Relaxed point defects in TaHf3Zr4C4N4 (I4/mmm)

Each is one defect in a periodic cell, named by the atoms that it adds and removes. Nearby atoms may have rearranged, and its site needn't be the most stable one. Unless it was free, the lattice is the bulk crystal's, which may come from another functional.

One interstitial H atom (C4HHf3N4TaZr4), relaxed in r2SCAN with the lattice free:
17
Lattice="-6.4913 -0.0012 -0.0298 -3.2252 -3.2691 4.6077 -3.2239 3.2681 4.6078" pbc="T T T"
N -6.52 -0.003 2.235
Zr -8.121 -1.64 2.317
N -3.282 0.007 2.272
Hf -6.546 -3.216 4.534
Hf -6.559 -0.074 4.526
C -4.823 1.658 4.541
Ta -3.245 -3.236 4.594
C -8.153 -1.651 4.557
C -4.867 -1.657 4.566
Hf -3.264 -0.011 4.586
C -8.162 1.658 4.552
H -5.766 1.634 5.191
Zr -8.138 -1.639 6.842
Zr -4.9 -1.633 6.887
N -9.745 0 6.859
N -6.504 -0.007 6.894
Zr -8.104 1.63 6.857
